Relaxed surfaces of YRbTe4 (P4/nbm)

Miller indices refer to the conventional cell with roughly a = 6.8 Å, c = 9.1 Å. A slab's termination, or an adsorbate's site, needn't be the most stable one. Unless it was free, the lattice is the bulk crystal's, which may come from another functional.

A (001) slab (4 Rb, 16 Te and 4 Y atoms), relaxed in r2SCAN+rVV10:
24
Lattice="6.8497 0 0 0 6.8497 0 0 0 33.8263" pbc="T T F"
Rb 5.137 5.137 8.237
Te 4.132 0.738 10.6
Te 6.142 2.687 10.6
Te 2.687 4.132 10.6
Te 0.738 6.142 10.6
Y 1.712 1.712 12.413
Y 5.137 5.137 12.439
Te 6.131 0.726 14.252
Te 4.143 2.698 14.252
Te 0.726 4.143 14.252
Te 2.698 6.131 14.252
Rb 1.712 1.712 16.914
Rb 5.137 5.137 16.912
Te 4.151 0.719 19.575
Te 6.123 2.706 19.575
Te 2.706 4.151 19.575
Te 0.719 6.123 19.575
Y 1.712 1.712 21.387
Y 5.137 5.137 21.413
Te 6.112 0.707 23.226
Te 4.162 2.718 23.226
Te 0.707 4.162 23.226
Te 2.718 6.112 23.226
Rb 1.712 1.712 25.59

A (001) slab (4 Rb, 16 Te and 4 Y atoms), relaxed in r2SCAN+rVV10 with the first 8 atoms held:
24
Lattice="6.8497 0 0 0 6.8497 0 0 0 31.1691" pbc="T T F"
Y 1.712 1.712 12.432
Y 5.137 5.137 12.432
Te 6.127 0.723 14.256
Te 4.148 2.702 14.256
Te 0.723 4.148 14.256
Te 2.702 6.127 14.256
Rb 1.712 1.712 16.913
Rb 5.137 5.137 16.913
Rb 1.712 1.712 8.094
Rb 5.137 5.137 8.094
Te 4.133 0.708 10.58
Te 6.141 2.717 10.58
Te 2.717 4.133 10.58
Te 0.708 6.141 10.58
Te 4.149 0.724 19.498
Te 6.126 2.701 19.498
Te 2.701 4.149 19.498
Te 0.724 6.126 19.498
Y 1.712 1.712 21.405
Y 5.137 5.137 21.405
Te 6.126 0.724 23.21
Te 4.149 2.701 23.21
Te 0.724 4.149 23.21
Te 2.701 6.126 23.21

A (110) slab (6 Rb, 24 Te and 6 Y atoms), relaxed in r2SCAN+rVV10:
36
Lattice="8.9631 0 0 0 9.6869 0 0 0 30.4303" pbc="T T F"
Te 0.786 2.409 8.073
Te 8.177 7.278 8.073
Te 7.237 2.426 9.139
Te 1.726 7.261 9.139
Y 0 0 10.391
Rb 4.482 0 10.367
Y 0 4.843 10.394
Rb 4.482 4.843 10.379
Te 1.8 2.422 11.239
Te 7.163 7.265 11.239
Te 7.142 1.019 12.813
Te 7.142 3.825 12.814
Te 1.821 5.862 12.814
Te 1.821 8.668 12.813
Te 1.865 2.422 14.116
Te 7.098 7.265 14.116
Y 0 0 15.215
Rb 4.482 0 15.215
Y 0 4.843 15.215
Rb 4.482 4.843 15.215
Te 7.098 2.422 16.314
Te 1.865 7.265 16.314
Te 1.821 1.019 17.617
Te 1.821 3.825 17.616
Te 7.142 5.862 17.616
Te 7.142 8.668 17.617
Te 7.163 2.422 19.191
Te 1.8 7.265 19.191
Y 0 0 20.039
Y 0 4.843 20.037
Rb 4.482 0 20.064
Rb 4.482 4.843 20.052
Te 1.726 2.426 21.292
Te 7.237 7.261 21.292
Te 8.177 2.409 22.357
Te 0.786 7.278 22.357

A (111) slab (6 Rb, 24 Te and 6 Y atoms), relaxed in r2SCAN+rVV10 with the first 14 atoms held:
36
Lattice="9.6869 0 0 4.8434 10.1881 0 0 0 28.6833" pbc="T T F"
Rb 4.843 8.374 12.211
Rb 9.687 8.374 12.211
Te 2.422 1.01 12.575
Te 3.821 4.885 13.078
Te 10.709 4.885 13.078
Y 4.843 2.129 14.342
Y 9.687 2.129 14.342
Te 7.265 4.22 14.31
Te 7.265 0.038 14.373
Te 5.865 9.561 15.605
Te 8.665 9.561 15.605
Te 2.422 3.248 16.108
Rb 4.843 6.072 16.472
Rb 9.687 6.072 16.472
Te 8.233 6.234 8.036
Rb 9.311 0.228 8.154
Te 7.425 3.604 8.208
Te 5.474 6.935 8.714
Te 12.061 6.337 9.531
Te 2.384 2.317 10.039
Y 4.79 4.396 10.195
Y 9.702 4.417 10.211
Te 5.86 1.636 11.311
Te 8.649 1.659 11.406
Te 7.243 5.575 11.842
Te 12.131 8.871 16.842
Te 5.881 2.599 17.278
Te 8.67 2.622 17.372
Y 9.671 10.029 18.473
Y 4.897 10.05 18.488
Te 2.459 1.941 18.644
Te 7.313 8.109 19.153
Te 4.213 7.511 19.97
Te 7.105 0.654 20.475
Rb 5.219 4.03 20.529
Te 11.141 8.212 20.648

A (112) slab (8 Rb, 32 Te and 8 Y atoms), relaxed in r2SCAN+rVV10 with the first 20 atoms held:
48
Lattice="9.6869 0 0 0 13.1975 0 0 0 28.4465" pbc="T T F"
Y 0 0.755 11.884
Y 4.843 0.755 11.884
Rb 0 7.353 11.884
Rb 4.843 7.353 11.884
Te 5.865 10.936 12.19
Te 8.665 10.936 12.19
Te 2.422 2.744 12.529
Te 2.422 9.908 13.141
Te 7.265 1.244 13.918
Te 7.265 8.408 14.529
Te 1.022 0.216 14.868
Te 3.821 0.216 14.868
Rb 0 3.798 15.174
Rb 4.843 3.798 15.174
Y 0 10.397 15.174
Y 4.843 10.397 15.174
Te 1.022 7.381 15.48
Te 3.821 7.381 15.48
Te 7.265 12.386 15.819
Te 7.265 6.353 16.43
Te 7.265 2.431 7.935
Te 0.999 7.04 8.101
Te 3.845 7.04 8.101
Rb 0.013 10.693 8.65
Rb 4.83 10.693 8.65
Te 1.024 1.394 8.883
Te 3.82 1.394 8.883
Te 7.265 6.445 8.907
Y 5.038 4.366 8.972
Y 9.493 4.366 8.972
Te 7.265 0.301 9.781
Te 2.422 4.821 10.64
Te 2.422 11.955 11.211
Te 5.875 3.783 11.817
Te 8.655 3.783 11.817
Te 2.422 10.835 17.293
Te 2.422 4.92 17.929
Te 5.87 10.001 18.127
Te 8.66 10.001 18.127
Rb 0.072 0.387 18.524
Rb 4.771 0.387 18.524
Y 4.999 6.999 18.503
Y 9.531 6.999 18.503
Te 5.869 3.956 18.733
Te 8.661 3.956 18.733
Te 2.422 8.773 19.19
Te 2.422 3.017 19.884
Te 7.265 7.296 20.449
